Relaxed structures from a DFT study of a Si dangling bond (backed by two Si and one O) near the interface of HfO2/SiO2 on Si(001)

They can include metastable forms and reference structures, such as a clean host or a free molecule. Learned potentials proposed many of the starting structures, and made any amorphous part.

A periodic cell (H3Hf33O130Si122, charge -1), relaxed in HSE06:
288
Lattice="10.8885 0 0 0 10.8885 0 1.0762 -0.3654 37.9438" pbc="T T T"
Si 4.185 9.472 0.029
O 2.845 2.729 0.161
O 8.329 8.092 0.216
Si 4.027 3.843 0.309
Si 9.461 9.252 0.288
Si 1.622 1.683 0.448
Si 2.02 7.069 0.375
Si 7.161 7.001 0.527
Si 7.51 1.795 0.599
Si 9.171 3.573 0.641
Si 2.905 10.858 1.539
Si 0.252 8.143 1.556
Si 8.473 0.004 1.728
Si 5.664 2.765 1.673
Si 3.034 5.474 1.722
Si 5.546 8.279 1.651
Si 8.286 5.394 1.805
Si 0.11 2.747 1.852
Si 4.243 1.345 2.952
Si 9.78 6.792 2.995
Si 7 9.541 3.015
Si 1.555 9.553 2.971
Si 1.562 4.157 3.059
Si 4.372 6.832 3.093
Si 9.783 1.286 3.192
Si 6.919 4.098 3.163
Si 8.392 8.167 4.349
Si 5.623 0.018 4.358
Si 2.93 2.731 4.355
Si 8.346 2.699 4.431
Si 0.213 5.485 4.428
Si 2.915 8.187 4.355
Si 5.632 5.473 4.519
Si 0.262 10.823 4.477
Si 4.281 9.537 5.741
Si 1.603 1.369 5.768
Si 6.971 1.353 5.762
Si 4.245 4.078 5.784
Si 9.731 4.087 5.761
Si 1.571 6.848 5.758
Si 7.054 6.832 5.787
Si 9.728 9.495 5.777
Si 2.95 0.015 7.138
Si 8.356 -0.007 7.095
Si 0.212 2.723 7.114
Si 5.632 2.725 7.117
Si 8.389 5.447 7.145
Si 2.905 5.471 7.114
Si 0.203 8.156 7.14
Si 5.658 8.189 7.117
Si 4.311 1.375 8.505
Si 9.711 1.358 8.455
Si 1.558 4.114 8.471
Si 6.995 4.078 8.476
Si 4.29 6.808 8.471
Si 9.743 6.805 8.517
Si 1.567 9.526 8.476
Si 7.022 9.544 8.485
Si 11.053 -0.024 9.806
Si 8.344 2.705 9.831
Si 2.951 2.783 9.815
Si 5.644 5.443 9.837
Si 2.948 8.18 9.836
Si 5.689 0.021 9.851
Si 11.096 5.441 9.865
Si 8.364 8.175 9.856
Si 1.557 1.377 11.05
Si 9.681 4.082 11.175
Si 1.583 6.82 11.198
Si 6.983 6.814 11.198
Si 4.35 9.534 11.182
Si 9.703 9.535 11.244
Si 7.023 1.357 11.267
Si 4.313 4.104 11.251
Si 2.962 0.086 12.381
Si 11.057 2.653 12.411
Si 5.672 2.729 12.635
Si 2.964 5.516 12.585
Si 8.335 5.462 12.55
Si 5.678 8.178 12.612
Si 11.106 8.173 12.557
Si 8.327 -0.042 12.674
Si 1.526 4.04 13.687
Si 1.665 9.606 13.726
Si 4.274 1.313 13.909
Si 9.78 1.323 13.908
Si 9.726 6.815 13.909
Si 7.009 4.122 14.003
Si 4.254 6.917 14.033
Si 7.002 9.476 14.132
Si 2.618 2.518 15.045
Si 10.927 5.178 15.041
Si 0.558 0.187 15.14
Si 8.72 2.969 15.164
Si 3.28 8.777 15.197
Si 5.094 10.398 15.208
Si 5.855 5.766 15.295
Si 8.239 7.845 15.445
O 1.563 1.393 15.585
O 9.833 4.084 15.649
O 7.059 6.767 15.754
H 0.818 5.798 16.135
O 3.037 3.329 16.393
O 8.167 2.203 16.502
O 11.207 10.26 16.55
H 5.367 -0.064 16.611
O 5.131 5.398 16.711
O 2.5 8.671 16.674
O 8.91 8.098 16.938
Si 1.292 9.377 17.516
Si 2.58 3.393 17.939
O 6.467 3.539 17.912
Si 7.862 2.724 17.998
O 10.04 5.934 17.996
O 1.064 3.999 18.077
Si 5.312 4.647 18.116
Si 9.793 7.524 18.18
O 11.23 8.264 18.205
O 9.218 3.495 18.482
O 2.656 1.916 18.566
O 3.821 4.215 18.615
Si 10.496 4.511 18.639
O 1.965 10.274 18.686
O 7.479 1.506 18.965
O 5.937 5.569 19.295
Si 2.058 0.773 19.517
O 9.028 7.772 19.622
O 11.443 1.273 19.895
O 6.66 10.092 19.984
O 10.705 4.74 20.214
Si 7.53 0.561 20.258
O 9.12 0.265 20.468
Si 6.376 5.199 20.81
O 2.924 0.611 20.866
Si 10.387 1.042 21.067
O 7.815 4.545 21.097
Si 9.198 8.001 21.22
Hf 5.994 8.811 21.307
O 5.269 4.18 21.449
O 6.371 6.673 21.506
O 7.062 1.228 21.644
O 10.356 8.957 21.626
O 3.243 5.783 21.681
Hf 9.71 4.478 21.831
O 10.032 2.427 21.906
O 4.147 8.249 21.877
O 7.852 8.57 22.038
O 9.311 6.587 22.065
O 2.847 3.171 22.185
Si 3.88 4.393 22.208
O 1.555 7.725 22.164
O 11.042 0.293 22.347
Si 3.016 7.213 22.382
O 5.413 10.275 22.588
Hf 3.133 1.057 22.78
Hf 0.696 9.254 23.143
O 11.273 4.819 23.158
Hf 7.577 6.652 23.33
O 2.594 9.98 23.288
Hf 6.576 0.867 23.536
O 4.886 1.952 23.583
O 1.583 1.837 23.729
O 6.468 5.03 23.834
O 3.835 4.626 23.86
Hf 10.435 1.561 23.965
O 8.405 2.001 24.011
O 8.852 4.885 23.952
O 5.88 7.629 24.049
O 3.351 7.238 24.052
Hf 4.442 9.219 24.143
Hf 1.84 3.848 24.191
Hf 10.421 6.05 24.742
O 11.459 7.847 24.672
O 10.639 10.63 24.747
O 8.724 7.455 24.791
O 6.221 10.174 24.905
Hf 7.495 3.627 25.027
Hf 5.043 5.938 25.002
O 3.714 0.343 25.08
O 11.005 3.079 25.272
O 6.573 1.697 25.534
O 1.374 5.503 25.463
Hf 4.535 2.201 25.722
O 2.714 3.021 25.901
O 5.581 4.024 25.936
Hf 2.156 7.332 26.025
O 3.71 8.79 26.039
O 6.697 6.285 26.339
O 3.753 6.043 26.515
O 8.609 9.782 26.533
O 9.787 6.014 26.616
Hf 6.825 -0.23 26.771
Hf 8.302 7.595 26.797
Hf 10.529 10.442 26.807
O 1.461 0.786 26.867
O 7.984 3.771 26.919
O 1.284 9.135 26.886
Hf 3.021 10.482 26.933
O 9.931 1.47 27.057
Hf 0.939 2.723 27.181
O 4.697 0.908 27.357
O 6.505 8.842 27.578
Hf 6.513 4.934 27.913
O 9.976 7.949 28.032
O 1.949 6.919 28.076
O 7.263 1.157 28.192
O 10.387 3.931 28.21
O 2.245 3.8 28.328
Hf 8.875 2.514 28.398
O 4.914 3.695 28.477
Hf 3.382 5.483 28.508
O 8.026 6.192 28.554
Hf 9.959 5.872 28.767
O 5.22 6.414 28.855
O 2.778 9.735 28.892
O 10.626 10.342 28.88
Hf 0.835 8.523 28.994
Hf 5.599 1.895 29.225
O 0.926 1.884 29.362
O 7.305 3.485 29.422
Hf 5.767 8.353 29.414
O 5.411 10.51 29.667
O 3.729 1.526 29.903
O 11.074 6.945 30.115
Hf 2.357 2.989 30.219
O 9.277 1.886 30.275
O 2.898 5.118 30.383
O 7.377 8.223 30.391
Hf 3.615 10.386 30.55
Hf 10.899 0.498 30.599
O 9.55 4.665 30.766
O 4.421 8.507 30.915
O 0.902 9.37 30.895
O 5.856 2.509 31.254
Hf 7.934 3.258 31.423
O 1.942 0.861 31.612
O 1.067 3.7 31.674
Si 10.589 4.509 31.986
Si 7.722 8.413 31.958
O 3.517 3.401 32.066
O 7.071 4.933 32.102
O 9.184 7.851 32.192
Hf 11.173 7.879 32.172
O 9.885 0.109 32.282
O 2.412 7.228 32.271
O 7.48 9.958 32.33
Si 4.83 2.606 32.528
Hf 2.53 5.203 32.483
O 7.821 1.71 32.626
O 11.254 5.827 32.621
O 3.201 9.85 32.709
O 6.52 7.596 32.775
Si 8.418 0.256 32.943
O 4.245 1.12 32.861
Si 2.734 0.485 33.009
O 4.738 5.968 32.963
Hf 4.062 7.97 33.006
O 9.778 3.606 33.091
Si 6.387 5.949 33.123
O 5.426 3.305 33.865
O 11.175 8.722 33.951
O 1.914 0.791 34.322
O 2.441 5.213 34.43
O 7.19 5.84 34.529
O 8.274 0.076 34.557
Si 9.989 3.44 34.763
O 3.405 7.616 34.829
O 11.512 2.882 35.099
O 3.488 2.519 35.334
O 8.791 2.504 35.25
O 9.627 4.91 35.304
O 9.255 7.457 35.251
Si 5.112 2.781 35.403
Si 10.743 8.137 35.39
O 6.211 1.571 35.516
Si 1.957 1.945 35.48
Si 8.479 6.06 35.513
Si 2.437 6.453 35.47
Si 7.817 1.24 35.584
O 11.817 6.979 35.72
O 5.432 3.782 36.641
O 10.8 9.208 36.629
O 1.874 1.249 36.928
O 2.846 5.881 36.925
O 7.86 5.995 37
O 8.176 0.807 37.077
H 10.704 3.611 37.239
O 4.067 7.905 37.872

A periodic cell (H7Hf66O260Si244, charge +1), relaxed in HSE06:
577
Lattice="10.8885 10.8885 0 -10.8885 10.8885 0 1.0762 -0.3654 37.9438" pbc="T T T"
O 3.031 8.262 0.085
O -2.563 8.108 0.213
O -8.029 13.605 0.164
O 2.86 13.611 0.161
O -2.576 19.01 0.221
Si -1.431 9.268 0.254
Si -6.846 14.719 0.284
Si 4.037 14.744 0.284
Si -1.414 20.151 0.261
Si 1.6 1.715 0.42
Si 1.974 7.003 0.393
Si -6.776 9.386 0.423
Si 1.555 12.68 0.397
Si 2.012 17.939 0.362
Si -3.684 6.969 0.494
Si -3.646 17.829 0.474
Si -1.705 3.565 0.617
Si -3.38 12.677 0.571
Si 7.508 12.676 0.572
Si -1.714 14.46 0.611
Si 3.951 9.261 0.923
Si 0.227 8.135 1.542
Si 0.254 19.033 1.542
Si -8.054 10.935 1.622
Si 3.025 5.426 1.722
Si -5.249 8.19 1.745
Si -2.404 10.899 1.712
Si 8.496 10.904 1.711
Si 2.771 11.055 1.686
Si -5.212 13.657 1.662
Si 5.682 13.677 1.656
Si 3.034 16.353 1.714
Si -2.575 5.38 1.796
Si 5.729 8.126 1.838
Si -2.562 16.266 1.814
Si 0.105 2.75 1.854
Si 0.091 13.674 1.872
Si -1.105 6.782 3.004
Si -9.354 9.529 2.998
Si 1.524 9.493 3.012
Si -3.851 9.566 3.045
Si -6.613 12.256 2.981
Si 4.302 12.299 3.015
Si -1.087 17.685 2.997
Si 1.558 4.137 3.08
Si -6.54 6.8 3.125
Si 7.074 9.591 3.086
Si 1.573 15.056 3.071
Si -1.099 1.288 3.197
Si -3.957 4.108 3.161
Si 4.323 6.754 3.159
Si -1.099 12.171 3.186
Si -3.958 14.982 3.156
Si -2.535 2.705 4.435
Si 0.216 5.479 4.442
Si -7.971 8.188 4.383
Si -2.481 8.162 4.369
Si 2.922 8.175 4.409
Si -5.252 10.909 4.384
Si 5.64 10.915 4.405
Si -7.954 13.614 4.382
Si -2.529 13.589 4.437
Si 2.933 13.644 4.396
Si 0.221 16.378 4.445
Si -2.46 19.045 4.389
Si -5.24 5.469 4.535
Si -10.624 10.83 4.495
Si 0.266 10.842 4.502
Si -5.226 16.33 4.555
Si -1.153 4.085 5.774
Si 4.252 4.066 5.809
Si -3.826 6.833 5.804
Si 1.565 6.83 5.789
Si -6.598 9.539 5.759
Si -1.144 9.487 5.791
Si 4.294 9.54 5.771
Si -3.901 12.246 5.776
Si -9.278 12.252 5.79
Si 1.618 12.261 5.793
Si 6.993 12.257 5.79
Si -1.148 14.976 5.77
Si 4.263 14.979 5.812
Si -3.822 17.719 5.809
Si 1.577 17.734 5.781
Si -1.136 20.385 5.805
Si 0.218 2.723 7.13
Si 2.917 5.465 7.139
Si -5.222 8.189 7.135
Si 5.669 8.184 7.142
Si -2.516 10.884 7.107
Si 8.372 10.883 7.116
Si -5.242 13.609 7.141
Si 0.218 13.615 7.132
Si 5.643 13.619 7.144
Si 2.915 16.364 7.139
Si -2.492 5.446 7.162
Si 0.211 8.155 7.168
Si -7.93 10.9 7.159
Si 2.958 10.904 7.165
Si -2.487 16.33 7.165
Si 0.218 19.043 7.17
Si -1.165 1.36 8.475
Si -3.883 4.082 8.498
Si 1.564 4.109 8.488
Si -6.587 6.811 8.491
Si -1.141 6.802 8.535
Si 4.3 6.805 8.491
Si -9.308 9.527 8.499
Si -3.853 9.543 8.495
Si 1.576 9.525 8.498
Si 7.035 9.544 8.501
Si -1.166 12.247 8.472
Si -6.569 12.262 8.521
Si 4.321 12.266 8.524
Si -3.883 14.966 8.495
Si 1.567 15.002 8.487
Si -1.137 17.691 8.535
Si 2.959 2.781 9.833
Si 0.173 10.866 9.825
Si 11.064 10.865 9.825
Si 2.958 13.671 9.834
Si -5.235 5.445 9.859
Si 0.215 5.439 9.881
Si 5.654 5.442 9.859
Si -7.929 8.18 9.858
Si -2.517 8.175 9.873
Si 2.958 8.178 9.855
Si 8.373 8.173 9.875
Si -5.185 10.909 9.864
Si 5.701 10.909 9.867
Si -2.535 13.592 9.851
Si 8.354 13.594 9.851
Si 0.216 16.326 9.883
Si 1.568 1.376 11.066
Si 1.567 12.265 11.066
Si -1.198 4.083 11.19
Si -3.896 6.816 11.214
Si 1.59 6.818 11.211
Si 6.993 6.814 11.214
Si -6.524 9.532 11.193
Si 4.361 9.531 11.193
Si -1.198 14.97 11.19
Si 1.591 17.707 11.212
Si 4.32 4.102 11.266
Si -1.178 9.536 11.258
Si 9.711 9.536 11.258
Si -3.856 12.244 11.282
Si 7.032 12.245 11.282
Si 4.321 14.992 11.266
Si 0.179 2.651 12.423
Si -7.913 10.972 12.393
Si 2.973 10.972 12.394
Si 0.178 13.539 12.424
Si -2.546 5.462 12.565
Si 2.97 5.515 12.598
Si -5.201 8.18 12.628
Si 0.225 8.171 12.57
Si 5.687 8.179 12.626
Si -2.545 16.35 12.565
Si 2.97 16.404 12.599
Si 0.225 19.059 12.57
Si -2.553 10.847 12.69
Si 8.335 10.847 12.69
Si -5.207 13.616 12.651
Si 5.681 13.616 12.651
Si 1.534 4.042 13.694
Si -9.214 9.603 13.731
Si 1.673 9.603 13.732
Si 1.534 14.93 13.694
Si -1.154 6.816 13.919
Si -6.606 12.202 13.921
Si -1.098 12.209 13.915
Si 4.282 12.201 13.92
Si 9.791 12.209 13.914
Si -1.154 17.704 13.919
Si -6.632 6.923 14.04
Si 4.256 6.922 14.04
Si -3.873 15.011 14.013
Si 7.016 15.012 14.013
Si -3.879 9.478 14.144
Si 7.009 9.477 14.143
Si 0.566 0.183 15.149
Si 2.624 2.52 15.055
Si 0.049 5.178 15.054
Si 2.623 13.408 15.055
Si 0.049 16.067 15.054
Si -2.16 2.966 15.172
Si -7.605 8.778 15.209
Si 3.283 8.777 15.208
Si -5.786 10.402 15.222
Si 5.102 10.402 15.221
Si 0.566 11.071 15.15
Si -2.16 13.854 15.172
Si -5.031 5.767 15.304
Si 5.857 5.767 15.304
Si -2.642 7.844 15.457
Si 8.246 7.844 15.456
O 1.566 1.394 15.583
O -1.045 4.082 15.645
O 1.566 12.282 15.584
O -1.045 14.97 15.646
O -3.821 6.764 15.751
O 7.067 6.763 15.75
H 0.835 5.801 16.14
H 0.835 16.69 16.139
O 3.042 3.335 16.393
O 3.042 14.223 16.392
O 0.324 10.249 16.547
O -2.717 13.084 16.499
O 8.172 13.085 16.498
O 0.324 21.137 16.546
H -5.506 10.829 16.622
H 5.383 10.829 16.621
O 5.122 5.405 16.709
O 2.501 8.66 16.674
O 5.123 16.294 16.709
O 2.501 19.548 16.674
O -1.972 8.102 16.939
O -1.973 18.99 16.939
Si 1.295 9.369 17.524
Si 1.295 20.257 17.523
Si 2.58 3.394 17.942
Si 2.58 14.283 17.942
O -4.421 14.434 17.882
O 6.468 14.433 17.882
O -0.848 5.93 17.978
Si -3.031 13.613 17.995
Si 7.858 13.614 17.995
O -0.848 16.819 17.978
O 1.063 3.998 18.067
Si 5.311 4.647 18.113
O 1.063 14.886 18.067
Si 5.312 15.535 18.114
Si -1.093 7.518 18.184
O 0.345 8.256 18.206
Si -1.093 18.406 18.184
O 0.344 19.145 18.205
O -1.672 3.495 18.471
O -1.672 14.383 18.471
O 3.822 4.216 18.614
Si -0.393 4.51 18.634
O -8.23 12.8 18.551
O 2.659 12.801 18.552
O 3.822 15.104 18.614
Si -0.393 15.398 18.634
O -8.917 10.272 18.679
O 1.972 10.272 18.679
O -3.426 12.401 18.959
O 7.464 12.4 18.957
O -4.946 5.567 19.286
O 5.942 5.567 19.286
Si -8.828 11.662 19.51
Si 2.061 11.662 19.51
O -1.865 7.761 19.617
O -1.864 18.65 19.616
O 0.557 1.274 19.879
O 0.556 12.162 19.878
O -4.229 10.09 19.968
O 6.66 10.089 19.967
O -0.185 4.746 20.205
Si -3.361 11.447 20.246
Si 7.528 11.446 20.245
O -0.185 15.635 20.205
O -1.768 11.156 20.442
O 9.121 11.156 20.442
Si -4.516 5.197 20.805
Si -4.516 16.086 20.804
O -7.961 11.499 20.855
O 2.927 11.499 20.856
Si -0.504 1.042 21.049
Si -0.504 11.93 21.048
O -3.076 4.546 21.09
O -3.076 15.434 21.09
Si -1.694 7.999 21.215
Si -1.694 18.888 21.215
Hf -4.899 8.812 21.292
Hf 5.99 8.811 21.291
O -5.623 15.064 21.437
O 5.266 15.064 21.437
O -4.525 6.672 21.498
O 6.363 6.672 21.497
O -0.537 8.959 21.609
O -3.823 12.11 21.634
O 7.066 12.111 21.632
O -0.537 19.848 21.611
O 3.241 5.781 21.669
O 3.241 16.669 21.67
Hf -1.183 4.478 21.82
Hf -1.183 15.366 21.82
O -0.86 2.427 21.889
O -6.742 8.249 21.882
O 4.147 8.249 21.883
O -0.86 13.315 21.889
O -3.043 8.568 22.028
O 7.845 8.568 22.027
O -1.579 6.587 22.062
O 1.552 7.725 22.149
O -1.579 17.476 22.061
O 2.84 3.171 22.172
Si 3.876 4.39 22.196
O 2.84 14.06 22.172
Si 3.877 15.279 22.196
O 1.551 18.614 22.15
O 0.151 0.295 22.33
O 0.152 11.183 22.329
Si 3.011 7.209 22.371
Si 3.011 18.098 22.372
O -5.478 10.274 22.574
O 5.411 10.274 22.572
Hf -7.761 11.946 22.769
Hf 3.127 11.946 22.77
O 0.38 4.822 23.146
Hf 0.693 9.254 23.125
O 0.379 15.711 23.145
Hf 0.693 20.143 23.126
Hf -3.319 6.649 23.318
O -8.299 9.982 23.278
O 2.589 9.981 23.277
Hf -3.32 17.537 23.317
Hf -4.317 11.754 23.522
Hf 6.571 11.754 23.52
O -6.007 12.841 23.571
O 4.882 12.842 23.569
O 1.578 1.839 23.72
O 1.577 12.728 23.719
O 3.832 4.62 23.85
O -4.427 5.027 23.828
O -4.427 15.915 23.827
Hf -0.459 1.563 23.944
O -2.042 4.883 23.942
Hf -0.459 12.451 23.942
O 3.832 15.509 23.85
O -2.043 15.771 23.941
O 3.341 7.23 24.044
O -5.015 7.624 24.043
O 5.873 7.624 24.043
O -2.49 12.892 24
O 8.399 12.892 24
O 3.341 18.119 24.044
Hf -6.451 9.212 24.123
Hf 4.438 9.211 24.12
Hf 1.835 3.849 24.175
Hf 1.834 14.738 24.173
Hf -0.472 6.051 24.724
O 0.565 7.847 24.657
O -0.256 10.633 24.73
O 10.634 10.634 24.732
Hf -0.472 16.94 24.723
O 0.565 18.737 24.659
O -2.171 7.455 24.778
O -2.171 18.344 24.776
O -4.676 10.172 24.892
O 6.212 10.173 24.89
Hf 5.034 5.937 24.99
Hf -3.397 14.514 25.013
Hf 7.492 14.514 25.014
Hf 5.034 16.826 24.99
O -7.184 11.238 25.07
O 3.704 11.239 25.066
O 0.107 3.082 25.257
O 0.107 13.97 25.256
O 1.366 5.503 25.453
O -4.323 12.584 25.524
O 6.566 12.584 25.523
O 1.365 16.391 25.452
Hf -6.361 13.095 25.703
Hf 4.528 13.097 25.701
O 2.704 3.026 25.892
O 2.704 13.914 25.89
O -5.312 14.914 25.934
O 5.577 14.914 25.934
Hf 2.148 7.334 26.006
O -7.188 8.791 26.023
O 3.7 8.792 26.021
Hf 2.147 18.223 26.007
O -4.2 6.288 26.331
O 6.688 6.287 26.33
O 3.745 6.043 26.509
O -2.284 9.782 26.516
O 8.604 9.784 26.515
O 3.745 16.931 26.509
O -1.111 6.013 26.602
O -1.112 16.902 26.6
Hf 6.823 10.662 26.747
Hf -2.595 7.596 26.777
Hf 8.294 7.596 26.774
Hf -0.366 10.446 26.782
Hf 10.523 10.446 26.785
Hf -4.066 10.66 26.75
O 1.452 0.791 26.862
O -2.912 3.769 26.912
O 1.273 9.138 26.869
Hf -7.874 10.487 26.909
Hf 3.014 10.489 26.904
O 1.45 11.679 26.858
O -2.912 14.658 26.911
O 1.274 20.027 26.871
O -0.964 1.473 27.045
O -0.966 12.361 27.043
Hf 0.929 2.728 27.155
Hf 0.929 13.617 27.154
O -6.205 11.808 27.349
O 4.682 11.809 27.346
O -4.387 8.841 27.563
O 6.501 8.842 27.558
Hf -4.386 4.935 27.896
Hf -4.387 15.823 27.895
O -0.92 7.946 28.018
O -0.919 18.836 28.016
O 1.93 6.914 28.064
O 1.93 17.802 28.064
O -0.511 3.929 28.204
O -3.636 12.043 28.181
O 7.252 12.044 28.179
O -0.51 14.818 28.2
O 2.232 3.799 28.322
O 2.233 14.688 28.32
Hf -2.025 13.403 28.376
Hf 8.864 13.401 28.378
Hf 3.37 5.484 28.49
O -2.869 6.186 28.547
O -5.99 14.587 28.473
O 4.9 14.587 28.473
Hf 3.37 16.373 28.49
O -2.87 17.077 28.544
Hf -0.938 5.874 28.738
Hf -0.938 16.763 28.738
O -5.68 6.415 28.846
O 5.208 6.415 28.846
O -8.122 9.727 28.873
O 2.766 9.728 28.867
O -0.274 10.341 28.866
O 10.615 10.342 28.868
Hf 0.825 8.525 28.969
Hf 0.826 19.415 28.971
Hf -5.303 12.784 29.197
Hf 5.587 12.785 29.195
O 0.913 1.883 29.367
Hf -5.124 8.351 29.39
Hf 5.767 8.351 29.383
O 0.914 12.771 29.362
O -3.6 14.366 29.41
O 7.289 14.367 29.411
O -5.494 10.498 29.649
O 5.394 10.498 29.644
O -7.166 12.41 29.904
O 3.723 12.411 29.902
O 0.167 6.952 30.112
O 0.166 17.842 30.111
Hf 2.349 2.984 30.203
Hf 2.349 13.874 30.2
O -1.632 12.77 30.267
O 9.255 12.767 30.269
O 2.886 5.122 30.378
O -3.516 8.23 30.38
O 7.375 8.237 30.375
O 2.885 16.009 30.376
Hf -7.289 10.379 30.522
Hf 3.598 10.381 30.514
Hf -0.004 11.386 30.576
Hf 10.884 11.386 30.58
O -1.352 4.648 30.774
O -1.352 15.543 30.761
O -6.476 8.498 30.902
O 4.412 8.498 30.894
O 0.903 9.371 30.879
O 0.901 20.26 30.881
O -5.036 13.387 31.248
O 5.852 13.386 31.246
Hf -2.966 14.136 31.393
Hf 7.921 14.138 31.395
O 1.937 0.857 31.61
O 1.938 11.748 31.604
O 1.065 3.697 31.674
O 1.062 14.586 31.668
Si -3.177 8.422 31.944
Si 7.712 8.426 31.939
Si -0.305 4.501 31.983
Si -0.307 15.394 31.97
O 3.512 3.403 32.063
O -3.818 4.928 32.097
Hf 0.27 7.872 32.129
O 3.511 14.291 32.062
O -3.815 15.819 32.095
Hf 0.27 18.762 32.13
O -1.717 7.863 32.202
O -1.719 18.751 32.201
O 2.4 7.226 32.259
O -3.424 9.965 32.33
O 7.462 9.967 32.33
O -1.009 10.995 32.277
O 9.877 10.995 32.281
O 2.399 18.113 32.26
Hf 2.516 5.2 32.453
Si -6.063 13.494 32.512
Si 4.826 13.495 32.51
Hf 2.515 16.088 32.453
O 0.355 5.823 32.618
O -3.068 12.61 32.642
O 7.819 12.613 32.647
O 0.351 16.712 32.614
O -7.679 9.851 32.703
O 3.211 9.853 32.696
O -4.376 7.6 32.765
O 6.509 7.603 32.756
O 4.734 5.967 32.948
Hf 4.063 7.97 32.94
Si -2.475 11.148 32.927
Si 8.411 11.15 32.929
O -6.647 12.021 32.891
O 4.242 12.023 32.892
Hf -6.83 7.967 32.958
Si -8.153 11.371 32.995
Si 2.737 11.372 32.988
O 4.736 16.855 32.957
O -1.097 3.596 33.106
Si -4.505 5.952 33.101
Si 6.38 5.954 33.092
O -1.109 14.49 33.089
O 0.305 8.708 33.935
O -5.463 14.199 33.856
O 5.426 14.199 33.854
O 0.297 19.602 33.934
O 1.918 0.785 34.319
O 1.916 11.679 34.31
O 2.451 5.237 34.422
O 2.438 16.107 34.419
O -3.694 5.849 34.516
O -3.705 16.746 34.513
O -2.615 10.965 34.552
O 8.263 10.963 34.555
Si -0.903 14.333 34.739
Si -0.893 3.438 34.758
O 3.437 7.66 34.819
O 3.417 18.524 34.82
O 0.629 2.884 35.116
O 0.622 13.785 35.094
O -1.256 4.904 35.32
O -1.614 7.454 35.265
O -2.085 13.399 35.279
O 8.807 13.391 35.29
O -1.262 15.801 35.302
O -1.628 18.353 35.264
O 3.487 2.525 35.355
Si 2.466 6.494 35.425
Si -0.125 8.136 35.365
Si 1.951 12.851 35.433
O 3.485 13.418 35.35
Si -5.778 13.674 35.378
Si 5.11 13.679 35.375
Si 2.448 17.358 35.434
Si -0.13 19.026 35.363
Si 1.958 1.944 35.458
Si -2.402 6.058 35.485
O -4.681 12.461 35.525
O 6.202 12.461 35.528
Si -2.407 16.952 35.469
Si -3.07 12.136 35.562
Si 7.815 12.135 35.566
O 0.942 17.88 35.742
O 0.964 7.007 35.756
O -0.086 9.221 36.611
O -5.453 14.672 36.632
O 5.431 14.678 36.629
O -0.088 20.102 36.614
O 1.874 1.242 36.918
O 2.923 5.938 36.891
O 1.852 12.158 36.902
O 2.873 16.791 36.902
O -3.032 6.001 36.983
O -3.032 16.887 36.974
O -2.738 11.679 37.068
O 8.129 11.668 37.075
H -0.146 3.626 37.235
H -5.053 9.597 37.16
H -0.143 14.529 37.235
O -6.787 7.893 37.897
